Relaxed point defects in Dy3Ni19B10 (C2/m)

Each is one defect in a periodic cell, named by the atoms that it adds and removes. Nearby atoms may have rearranged, and its site needn't be the most stable one. Unless it was free, the lattice is the bulk crystal's, which may come from another functional.

One interstitial H atom (B10Dy3HNi19), relaxed in r2SCAN with the lattice free:
33
Lattice="-0.1486 0.0098 5.7509 6.8248 -4.3498 -11.5279 13.6554 -0.0302 -23.0409" pbc="T T T"
B 17.155 -3.458 -28.707
Ni 18.226 -4.361 -27.163
Ni 16.585 -2.299 -24.825
Ni 17.861 -4.353 -24.663
Ni 15.28 -4.348 -23.803
B 13.707 -3.253 -23.126
Ni 15.362 -2.173 -22.669
Ni 13.27 -2.223 -21.363
Dy 15.313 -4.335 -20.858
B 15.183 -1.585 -20.626
B 12.068 -1.589 -19.807
Dy 11.925 -4.33 -19.489
Ni 13.976 -2.22 -19.083
Ni 11.888 -2.155 -17.747
B 10.326 -0.903 -17.18
Ni 11.973 -4.341 -16.594
Ni 9.393 -4.345 -15.774
Ni 10.655 -2.287 -15.585
Ni 9.029 -4.336 -13.296
Ni 9.77 -2.053 -13.302
B 10.1 -3.448 -11.716
Dy 6.883 -4.332 -11.572
Ni 8.545 -2.171 -11.148
Ni 6.444 -2.091 -9.82
H 6.323 -0.478 -9.651
B 8.376 -2.756 -9.106
Ni 6.795 -4.327 -8.707
B 5.237 -2.769 -8.29
Ni 7.167 -2.139 -7.555
Ni 5.06 -2.181 -6.247
B 6.736 -1.097 -5.897
Ni 3.817 -2.059 -4.067
B 3.267 -0.885 -0.194
